Relaxed structures: Pm-3m ScAl3(100) on Fd-3m LuIr2(100)

8 cells of ScAl3(100) on 5 of LuIr2(100), with [01-1] along [01-3]; the film is strained by +1.8% and +1.8% in the plane and −1.0% along its normal. The learned potential PET-MAD placed the film on the substrate, for up to three pairs of terminations. DFT then relaxed up to 6 Å on each side of the interface, with the rest of the substrate held and the rest of the film rigid, and the same atoms of each slab alone.

The interface (72 Al, 70 Ir, 35 Lu and 24 Sc atoms), relaxed in r2SCAN+rVV10:
201
Lattice="5.2542 10.5085 0 -10.5085 5.2542 0 0 0 38.4" pbc="T T F"
Ir -7.876 6.09 7.302
Ir -2.622 6.09 7.302
Ir 2.632 6.09 7.302
Ir -2.622 11.345 7.302
Ir 2.632 11.345 7.302
Lu -5.254 5.191 7.897
Lu 0 5.191 7.897
Lu -5.254 10.446 7.897
Lu 0 10.446 7.897
Lu -5.254 15.7 7.897
Ir -3.878 2.581 8.775
Ir -1.367 2.583 8.775
Ir -9.132 7.835 8.775
Ir -6.622 7.837 8.775
Ir -3.878 7.835 8.775
Ir -1.367 7.837 8.775
Ir 1.376 7.835 8.775
Ir 3.887 7.837 8.775
Ir -3.878 13.089 8.775
Ir -1.367 13.092 8.775
Lu -7.88 5.152 9.741
Lu -2.625 5.152 9.741
Lu -7.88 10.406 9.741
Lu -2.625 10.406 9.741
Lu 2.629 10.406 9.741
Ir 0.004 1.331 10.607
Ir -5.25 3.95 10.558
Ir 0.004 3.951 10.558
Ir -5.25 6.585 10.607
Ir 0.004 6.585 10.607
Ir -5.25 9.205 10.558
Ir 0.004 9.205 10.558
Ir -5.25 11.84 10.607
Ir 0.004 11.84 10.607
Ir -5.25 14.459 10.558
Lu -2.625 2.589 11.538
Lu -7.879 7.843 11.538
Lu -2.625 7.843 11.538
Lu 2.629 7.843 11.538
Lu -2.625 13.098 11.538
Ir -9.195 5.254 12.461
Ir -6.568 5.254 12.461
Ir -3.941 5.254 12.461
Ir -1.314 5.254 12.461
Ir 1.314 5.254 12.461
Ir -6.568 10.509 12.461
Ir -3.941 10.509 12.461
Ir -1.314 10.508 12.461
Ir 1.314 10.509 12.461
Ir 3.941 10.509 12.461
Lu -5.254 2.627 13.389
Lu 0 2.627 13.389
Lu -5.254 7.881 13.389
Lu 0 7.881 13.389
Lu -5.254 13.136 13.389
Ir -7.816 3.924 14.321
Ir -2.695 3.941 14.332
Ir -7.928 6.561 14.349
Ir -2.542 6.557 14.316
Ir 2.574 6.565 14.297
Ir -7.892 9.175 14.302
Ir -2.622 9.183 14.334
Ir -2.616 11.82 14.313
Ir 2.64 9.182 14.357
Ir 2.631 11.809 14.359
Lu -5.234 5.267 15.207
Lu -0.018 5.253 15.241
Lu -5.219 10.493 15.191
Lu -0.011 10.54 15.234
Lu -5.249 15.759 15.228
Ir -3.943 7.808 16.117
Ir -6.508 12.972 16.145
Ir -3.989 2.628 16.19
Ir 1.277 2.647 16.2
Ir -1.302 2.671 16.15
Ir -6.529 7.92 16.157
Ir -1.265 7.909 16.186
Ir 1.321 7.888 16.225
Ir -1.319 13.081 16.226
Ir -3.929 13.153 16.163
Lu -7.794 5.224 16.961
Lu -2.644 5.326 17.022
Lu -7.865 10.469 16.954
Lu 2.612 10.522 17.011
Lu -2.623 10.549 17.055
Ir -5.095 9.271 17.944
Ir -5.315 14.538 17.889
Ir -5.282 4.076 17.971
Ir 0.001 9.307 18.044
Ir -0.11 1.345 18.074
Ir -5.23 6.678 18.146
Ir -5.036 11.861 18.136
Ir -0.092 3.994 18.192
Ir -0.024 6.627 18.161
Ir -0.037 11.961 18.316
Lu -2.666 2.724 18.685
Lu 2.855 7.811 18.706
Lu -7.9 7.864 18.721
Lu -2.627 7.892 18.837
Lu -2.72 13.144 19.015
Ir -8.86 5.241 19.551
Ir -6.779 10.387 19.602
Al 1.284 5.197 19.813
Ir -3.775 5.287 19.936
Al -1.357 10.454 19.881
Al 4.06 10.547 19.935
Al -6.407 5.372 20.005
Al -1.331 5.497 20.111
Al 1.222 10.863 20.133
Al 0.242 8.115 20.264
Al -0.15 2.665 20.438
Al -5.213 2.923 20.422
Al -5.149 7.975 20.354
Ir -3.682 10.083 20.418
Al -5.235 11.997 20.672
Ir 2.457 9.091 21.138
Al -2.764 3.578 21.346
Al -4.525 14.398 21.285
Al -8.413 6.574 21.447
Al 2.688 6.641 21.357
Al -7.407 9.06 21.463
Al -2.245 8.565 21.98
Sc -3.631 5.884 22.632
Sc -0.952 11.084 22.786
Sc -2.24 1.471 22.874
Sc -7.461 4.309 22.892
Sc 0.308 6.904 22.938
Sc -4.987 9.675 22.888
Al -3.601 12.213 22.851
Al -6.282 7.026 23
Al -4.832 3.046 23.13
Al -1.03 4.349 23.106
Sc -6.341 13.488 23.167
Al -10.154 5.618 23.286
Al 1.528 9.551 23.308
Sc 1.465 3.025 23.364
Al -7.633 10.816 23.577
Al -2.96 10.264 24.933
Al -2.982 3.691 25.025
Al -5.566 5.03 24.978
Al -1.723 6.313 24.983
Al -4.269 7.651 24.959
Al -0.477 8.93 24.955
Al 0.946 11.585 25.025
Al -1.64 12.872 25.003
Al -0.473 2.344 25.126
Al -8.183 6.244 25.12
Al -6.863 8.822 25.145
Al 3.562 10.237 25.124
Al -5.515 11.551 25.096
Al -4.239 14.135 25.073
Al 0.819 5.017 25.158
Al 2.19 7.646 25.166
Sc -2.339 1.697 27.105
Al -4.966 3.011 27.116
Sc -7.593 4.324 27.105
Al -1.026 4.325 27.116
Al -10.221 5.639 27.116
Sc -3.652 5.638 27.105
Al -6.28 6.952 27.116
Sc 0.288 6.952 27.105
Sc -8.906 8.265 27.105
Al -2.339 8.266 27.116
Sc -4.966 9.579 27.105
Al 1.602 9.579 27.116
Al -7.593 10.893 27.116
Sc -1.025 10.892 27.105
Al -3.653 12.206 27.116
Sc -6.279 13.519 27.105
Al -0.368 2.36 29.163
Al -2.994 3.67 29.164
Al -5.622 4.987 29.163
Al 0.946 4.984 29.164
Al -8.249 6.298 29.164
Al -1.681 6.301 29.163
Al -4.308 7.611 29.164
Al 2.259 7.614 29.163
Al -6.936 8.928 29.163
Al -0.367 8.925 29.164
Al -2.995 10.241 29.163
Al 3.573 10.238 29.164
Al -5.621 11.552 29.164
Al 0.946 11.555 29.163
Al -1.681 12.865 29.164
Al -4.309 14.182 29.163
Sc -2.339 1.7 31.148
Sc -7.593 4.327 31.148
Sc -3.652 5.641 31.148
Sc 0.288 6.954 31.148
Sc -8.906 8.268 31.148
Sc -4.966 9.581 31.148
Sc -1.025 10.895 31.148
Sc -6.279 13.522 31.148
Al -4.964 3.015 31.167
Al -1.023 4.328 31.167
Al -10.218 5.642 31.167
Al -6.277 6.955 31.167
Al -2.337 8.269 31.167
Al 1.604 9.582 31.167
Al -7.591 10.896 31.167
Al -3.65 12.21 31.167

The strained slab of Pm-3m ScAl3(100) alone (72 Al and 24 Sc atoms), relaxed in r2SCAN+rVV10:
96
Lattice="5.2542 10.5085 0 -10.5085 5.2542 0 0 0 24" pbc="T T F"
Al -0.361 2.361 6.886
Al -2.987 3.673 6.886
Al -5.615 4.987 6.886
Al 0.952 4.986 6.887
Al -8.242 6.3 6.886
Al -1.675 6.301 6.886
Al -4.302 7.613 6.887
Al 2.266 7.615 6.886
Al -6.929 8.927 6.886
Al -0.361 8.927 6.887
Al -2.988 10.242 6.886
Al 3.579 10.24 6.886
Al -5.615 11.554 6.887
Al 0.953 11.555 6.886
Al -1.675 12.867 6.887
Al -4.302 14.182 6.886
Al -4.958 3.016 8.919
Al -1.018 4.33 8.918
Al -10.213 5.643 8.919
Al -6.272 6.957 8.919
Al -2.331 8.27 8.92
Al 1.61 9.584 8.919
Al -7.585 10.897 8.919
Al -3.645 12.211 8.919
Sc -2.331 1.702 8.96
Sc -7.585 4.329 8.96
Sc -3.645 5.643 8.96
Sc 0.296 6.957 8.96
Sc -8.899 8.27 8.96
Sc -4.958 9.584 8.96
Sc -1.017 10.897 8.96
Sc -6.272 13.524 8.96
Al -0.361 2.359 10.984
Al -2.987 3.672 10.984
Al -5.615 4.986 10.984
Al 0.953 4.986 10.984
Al -8.242 6.299 10.984
Al -1.674 6.299 10.984
Al -4.301 7.613 10.984
Al 2.266 7.613 10.984
Al -6.929 8.927 10.984
Al -0.36 8.927 10.984
Al -2.988 10.24 10.984
Al 3.58 10.24 10.984
Al -5.615 11.554 10.984
Al 0.953 11.554 10.984
Al -1.674 12.867 10.984
Al -4.301 14.181 10.984
Sc -2.331 1.701 13.014
Al -4.959 3.016 13.025
Sc -7.585 4.329 13.014
Al -1.018 4.329 13.025
Al -10.213 5.643 13.025
Sc -3.644 5.642 13.014
Al -6.272 6.956 13.025
Sc 0.296 6.956 13.014
Sc -8.899 8.269 13.014
Al -2.331 8.27 13.025
Sc -4.958 9.583 13.014
Al 1.609 9.583 13.025
Al -7.586 10.897 13.025
Sc -1.017 10.896 13.014
Al -3.645 12.211 13.025
Sc -6.272 13.524 13.014
Al -0.36 2.364 15.072
Al -2.987 3.675 15.073
Al -5.614 4.991 15.072
Al 0.954 4.988 15.073
Al -8.241 6.302 15.073
Al -1.674 6.305 15.072
Al -4.3 7.615 15.073
Al 2.267 7.618 15.072
Al -6.928 8.932 15.072
Al -0.359 8.929 15.073
Al -2.987 10.245 15.072
Al 3.581 10.242 15.073
Al -5.614 11.556 15.073
Al 0.954 11.559 15.072
Al -1.673 12.87 15.073
Al -4.301 14.186 15.072
Sc -2.331 1.704 17.057
Al -4.956 3.019 17.076
Sc -7.585 4.331 17.057
Al -1.015 4.332 17.076
Al -10.21 5.646 17.076
Sc -3.644 5.645 17.057
Al -6.269 6.959 17.076
Sc 0.296 6.958 17.057
Sc -8.899 8.272 17.057
Al -2.329 8.273 17.076
Sc -4.958 9.585 17.057
Al 1.612 9.587 17.076
Al -7.583 10.9 17.076
Sc -1.017 10.899 17.057
Al -3.642 12.214 17.076
Sc -6.271 13.526 17.057

The interface (72 Al, 70 Ir, 35 Lu and 24 Sc atoms), relaxed in r2SCAN+rVV10:
201
Lattice="5.2542 10.5085 0 -10.5085 5.2542 0 0 0 38.4" pbc="T T F"
Lu -0.013 2.625 7.327
Lu -5.267 7.879 7.327
Lu -0.013 7.879 7.327
Lu -5.267 13.133 7.327
Lu -0.013 13.133 7.327
Ir -7.877 4.031 8.068
Ir -2.623 4.031 8.068
Ir -7.88 6.47 8.071
Ir -2.625 6.47 8.071
Ir 2.629 6.47 8.071
Ir -7.877 9.285 8.068
Ir -2.623 9.285 8.068
Ir 2.631 9.285 8.068
Ir -2.625 11.724 8.071
Ir 2.629 11.724 8.071
Lu -5.263 5.251 9.116
Lu -0.009 5.251 9.116
Lu -5.263 10.505 9.116
Lu -0.009 10.505 9.116
Lu 5.246 10.505 9.116
Ir -3.936 2.627 9.885
Ir -1.341 2.629 9.908
Ir -9.191 7.881 9.885
Ir -6.595 7.883 9.908
Ir -3.936 7.881 9.885
Ir -1.341 7.883 9.908
Ir 1.318 7.881 9.885
Ir 3.913 7.883 9.908
Ir -3.936 13.135 9.885
Ir -1.341 13.137 9.908
Lu -7.888 5.252 10.891
Lu -2.634 5.252 10.891
Lu 2.621 5.252 10.891
Lu -2.634 10.506 10.891
Lu 2.621 10.506 10.891
Ir 0.002 1.31 11.76
Ir -5.254 3.935 11.765
Ir 0.001 3.935 11.765
Ir -5.252 6.564 11.76
Ir 0.002 6.564 11.76
Ir -5.254 9.189 11.765
Ir 0.001 9.189 11.765
Ir -5.252 11.819 11.76
Ir 0.002 11.819 11.76
Ir -5.254 14.443 11.765
Lu -2.627 2.627 12.701
Lu -7.881 7.881 12.701
Lu -2.627 7.881 12.701
Lu 2.627 7.881 12.701
Lu -2.627 13.136 12.701
Ir -9.195 5.254 13.63
Ir -6.568 5.254 13.63
Ir -3.941 5.254 13.63
Ir -1.314 5.254 13.63
Ir 1.314 5.254 13.63
Ir -6.568 10.509 13.63
Ir -3.941 10.509 13.63
Ir -1.314 10.508 13.63
Ir 1.314 10.509 13.63
Ir 3.941 10.509 13.63
Lu 0.021 2.648 14.57
Lu -5.266 2.654 14.568
Lu -5.276 7.857 14.572
Lu 0.004 7.858 14.567
Lu -5.252 13.125 14.567
Ir -2.652 3.931 15.426
Ir -2.61 6.58 15.433
Ir -2.63 1.32 15.491
Ir -7.892 3.961 15.511
Ir -7.914 6.571 15.55
Ir 2.647 6.55 15.502
Ir -7.83 9.195 15.546
Ir -2.619 9.19 15.507
Ir 2.65 9.185 15.454
Ir -2.647 11.833 15.453
Lu 5.234 10.513 16.343
Lu 0.049 5.212 16.437
Lu -5.23 10.481 16.369
Lu -0.004 10.509 16.377
Lu -5.32 5.305 16.46
Ir -3.922 2.653 17.344
Ir -1.34 2.733 17.317
Ir -3.961 7.799 17.311
Ir 1.266 7.91 17.262
Ir -6.569 13.129 17.34
Ir -3.942 13.133 17.339
Ir -1.299 13.112 17.295
Ir 1.275 2.638 17.4
Ir -1.37 7.839 17.396
Ir -6.6 7.877 17.48
Lu -2.634 5.266 18.201
Lu 2.573 10.308 18.22
Lu -2.572 10.69 18.228
Lu -7.973 5.262 18.315
Lu -7.8 10.556 18.295
Ir -0.201 1.216 19.033
Ir -5.329 4.002 19.099
Ir 0.118 6.461 19.087
Ir -5.075 9.3 19.08
Ir -5.273 14.502 19.144
Ir -0.12 9.181 19.195
Ir -5.223 11.779 19.162
Ir 0.136 11.793 19.179
Ir -0.308 3.857 19.549
Ir -5.038 6.625 19.517
Al -2.574 2.546 19.726
Al -2.802 7.966 19.767
Al -6.69 8.206 20.554
Al 3.834 7.758 20.717
Al -3.783 13.302 20.701
Al -9.358 7.477 20.768
Al 1.48 5.02 20.929
Al -6.732 5.392 20.945
Al 1.075 7.871 20.866
Al -1.025 13.1 20.881
Al -3.987 4.901 20.992
Al -1.245 5.65 21.002
Al -1.363 10.32 20.993
Al -4.102 10.487 21.017
Al 4.138 10.549 21.008
Al 1.382 10.682 20.992
Sc -6.57 10.516 22.804
Sc -9.174 5.244 22.852
Sc -3.93 2.618 22.969
Sc -0.045 3.876 23.042
Sc -5.214 6.68 22.988
Sc -1.297 7.916 22.96
Al -7.878 7.894 23.057
Sc 2.614 9.144 23.058
Sc -2.585 11.888 23.064
Al -5.239 13.136 23.121
Al -6.495 4.017 23.211
Al -2.627 5.274 23.248
Al 1.265 6.496 23.19
Al -1.308 1.282 23.278
Al -3.914 9.253 23.284
Al 0.015 10.519 23.293
Al 0.683 1.946 25.083
Al -1.99 3.3 25.091
Al -4.606 4.612 25.099
Al 2.002 4.563 25.064
Al -0.63 5.927 25.102
Al -7.231 5.972 25.062
Al -3.254 7.234 25.083
Al 3.288 7.183 25.062
Al 0.649 8.541 25.108
Al -5.915 8.586 25.07
Al 4.638 9.822 25.08
Al -1.976 9.858 25.122
Al -4.619 11.209 25.079
Al 1.998 11.178 25.121
Al -0.624 12.493 25.112
Al -3.268 13.844 25.071
Al -1.304 1.325 27.146
Sc -3.93 2.638 27.134
Al -6.558 3.952 27.146
Sc 0.011 3.951 27.134
Sc -9.184 5.265 27.134
Al -2.617 5.265 27.146
Sc -5.244 6.578 27.134
Al 1.324 6.579 27.146
Al -7.871 7.892 27.146
Sc -1.303 7.892 27.134
Al -3.931 9.206 27.146
Sc 2.638 9.205 27.134
Sc -6.557 10.519 27.134
Al 0.01 10.52 27.146
Sc -2.617 11.832 27.134
Al -5.244 13.147 27.146
Al 0.668 1.984 29.193
Al -1.959 3.3 29.193
Al -4.586 4.611 29.193
Al 1.981 4.614 29.193
Al -7.214 5.927 29.193
Al -0.645 5.924 29.193
Al -3.273 7.241 29.193
Al 3.296 7.238 29.193
Al -5.899 8.551 29.193
Al 0.668 8.554 29.193
Al -1.959 9.865 29.193
Al 4.609 9.868 29.193
Al -4.586 11.181 29.193
Al 1.982 11.178 29.193
Al -0.646 12.495 29.193
Al -3.272 13.806 29.193
Al -1.301 1.328 31.197
Sc -3.93 2.64 31.178
Al -6.555 3.955 31.197
Sc 0.011 3.954 31.178
Sc -9.184 5.267 31.178
Al -2.615 5.268 31.197
Sc -5.244 6.581 31.178
Al 1.326 6.582 31.197
Al -7.869 7.896 31.197
Sc -1.303 7.894 31.178
Al -3.928 9.209 31.197
Sc 2.638 9.208 31.178
Sc -6.557 10.522 31.178
Al 0.013 10.523 31.197
Sc -2.617 11.835 31.178
Al -5.242 13.15 31.197

The interface (72 Al, 70 Ir, 35 Lu and 24 Sc atoms), relaxed in r2SCAN+rVV10:
201
Lattice="5.2542 10.5085 0 -10.5085 5.2542 0 0 0 38.4" pbc="T T F"
Ir -7.881 4.011 7.478
Ir -2.627 4.011 7.478
Ir -7.885 6.49 7.476
Ir -2.631 6.49 7.476
Ir 2.623 6.49 7.476
Ir -7.881 9.266 7.478
Ir -2.627 9.266 7.478
Ir 2.627 9.266 7.478
Ir -2.631 11.744 7.476
Ir 2.623 11.744 7.476
Lu -5.26 5.254 8.145
Lu -0.006 5.254 8.145
Lu -5.26 10.508 8.145
Lu -0.006 10.508 8.145
Lu 5.249 10.508 8.145
Ir -3.952 2.626 9.205
Ir -1.311 2.627 9.215
Ir 1.302 2.626 9.205
Ir -6.565 7.882 9.215
Ir -3.952 7.88 9.205
Ir -1.311 7.882 9.215
Ir 1.302 7.88 9.205
Ir -6.565 13.136 9.215
Ir -3.952 13.134 9.205
Ir -1.311 13.136 9.215
Lu -7.885 5.253 10.066
Lu -2.631 5.253 10.066
Lu 2.623 5.253 10.066
Lu -2.631 10.508 10.066
Lu 2.623 10.508 10.066
Ir 0.002 1.295 11.03
Ir -5.254 3.959 11.028
Ir 0.001 3.959 11.028
Ir -5.252 6.55 11.03
Ir 0.002 6.55 11.03
Ir -5.254 9.213 11.028
Ir 0.001 9.213 11.028
Ir -5.252 11.804 11.03
Ir 0.002 11.804 11.03
Ir -5.254 14.467 11.028
Lu -2.627 2.626 11.967
Lu -7.882 7.881 11.967
Lu -2.628 7.881 11.967
Lu 2.627 7.881 11.967
Lu -2.628 13.135 11.967
Ir -9.195 5.254 12.9
Ir -6.568 5.254 12.9
Ir -3.941 5.254 12.9
Ir -1.314 5.254 12.9
Ir 1.314 5.254 12.9
Ir -6.568 10.509 12.9
Ir -3.941 10.509 12.9
Ir -1.314 10.508 12.9
Ir 1.314 10.509 12.9
Ir 3.941 10.509 12.9
Lu -5.254 2.627 13.829
Lu 0 2.627 13.829
Lu -5.254 7.881 13.829
Lu 0 7.881 13.829
Lu -5.254 13.136 13.829
Ir -7.863 3.937 14.763
Ir -2.598 3.953 14.766
Ir -7.859 6.575 14.779
Ir -2.63 6.584 14.767
Ir 2.577 6.557 14.779
Ir -7.869 9.176 14.76
Ir -2.647 9.187 14.782
Ir 2.639 9.192 14.754
Ir -2.649 11.821 14.762
Ir 2.615 11.82 14.753
Lu -5.255 5.273 15.648
Lu -5.254 10.485 15.649
Lu 0 5.248 15.65
Lu -0.021 10.502 15.656
Lu -5.247 15.757 15.653
Ir -1.26 2.603 16.568
Ir -3.974 2.659 16.559
Ir 1.249 7.926 16.596
Ir -6.548 13.096 16.576
Ir -3.965 13.149 16.603
Ir -1.297 13.108 16.603
Ir -9.184 7.861 16.651
Ir -6.548 7.907 16.703
Ir -3.965 7.852 16.698
Ir -1.328 7.899 16.665
Lu -7.894 5.289 17.423
Lu -2.629 5.369 17.424
Lu -7.879 10.377 17.426
Lu -2.616 10.46 17.441
Lu 2.607 10.494 17.39
Ir -5.288 4.003 18.443
Ir -5.224 11.726 18.434
Ir 0.003 1.263 18.531
Ir 0.002 3.936 18.492
Ir 0.001 6.509 18.454
Ir 0.028 11.799 18.51
Ir -5.28 14.429 18.535
Ir -5.315 6.559 18.63
Ir -5.188 9.173 18.656
Ir -0.059 9.168 18.68
Lu -2.657 2.723 18.944
Lu 2.643 7.752 18.972
Lu -2.625 13.139 19.089
Lu -7.827 7.815 19.405
Lu -2.683 7.923 19.412
Al -1.34 5.191 20.319
Al 1.331 5.231 20.304
Al -3.958 5.327 20.342
Al -6.557 10.418 20.347
Al 3.932 10.66 20.335
Al -9.211 5.065 20.374
Al -6.617 5.196 20.414
Al 1.283 10.314 20.418
Al -3.904 10.556 20.424
Al -1.317 10.755 20.387
Al -5.322 2.761 20.611
Al -5.154 12.987 20.609
Al -0.08 2.736 20.702
Al 0.066 7.614 20.738
Al -2.945 1.927 21.5
Al 3.034 8.572 21.522
Sc -5.237 7.889 22.027
Al -2.585 6.573 22.53
Sc -2.588 13.129 22.529
Al -7.861 9.213 22.551
Sc -9.089 6.595 22.814
Sc -1.31 9.173 22.813
Sc -3.894 3.963 22.917
Sc 0.03 5.261 22.897
Al 0.037 11.73 22.867
Sc -6.499 11.793 22.923
Al -5.205 14.551 22.858
Al -6.481 5.265 23.043
Al -3.925 10.481 23.056
Al -1.179 2.633 23.189
Al 1.262 7.872 23.186
Sc 2.664 10.509 23.223
Al -8.472 4.577 24.838
Al -4.543 5.991 24.815
Al -7.106 7.267 24.796
Al -3.31 8.489 24.795
Al -5.877 9.764 24.819
Al -1.944 11.183 24.84
Al -0.518 0.638 24.948
Al -5.913 3.261 24.853
Al 0.819 3.298 24.896
Al -1.952 4.657 24.89
Al 2.04 5.85 24.882
Al -0.734 7.214 24.899
Al -4.503 12.505 24.855
Al -3.305 2.004 24.978
Al 3.392 8.503 24.974
Al 0.605 9.866 24.954
Al -1.27 2.627 26.93
Sc -3.896 3.94 26.919
Al -6.524 5.254 26.93
Sc 0.044 5.254 26.919
Sc -9.151 6.567 26.919
Al -2.584 6.568 26.93
Sc -5.21 7.881 26.919
Al 1.357 7.881 26.93
Al -7.838 9.195 26.93
Sc -1.269 9.194 26.919
Al -3.897 10.508 26.93
Sc 2.671 10.508 26.919
Sc -6.524 11.821 26.919
Al 0.044 11.822 26.93
Sc -2.583 13.135 26.919
Al -5.211 14.449 26.93
Al -0.612 0.662 28.977
Al -3.239 1.972 28.978
Al -5.866 3.289 28.977
Al 0.702 3.286 28.978
Al -8.493 4.6 28.978
Al -1.926 4.603 28.977
Al -4.552 5.913 28.978
Al 2.015 5.916 28.977
Al -7.18 7.23 28.977
Al -0.611 7.227 28.978
Al -3.239 8.543 28.977
Al 3.329 8.54 28.978
Al -5.866 9.854 28.978
Al 0.702 9.857 28.977
Al -1.925 11.167 28.978
Al -4.553 12.484 28.977
Al -1.267 2.63 30.982
Sc -3.897 3.943 30.962
Al -6.522 5.257 30.982
Sc 0.044 5.256 30.962
Sc -9.151 6.57 30.962
Al -2.581 6.571 30.982
Sc -5.21 7.883 30.962
Al 1.36 7.884 30.982
Al -7.835 9.198 30.982
Sc -1.269 9.197 30.962
Al -3.895 10.512 30.982
Sc 2.671 10.511 30.962
Sc -6.524 11.824 30.962
Al 0.046 11.825 30.982
Sc -2.583 13.138 30.962
Al -5.208 14.452 30.982
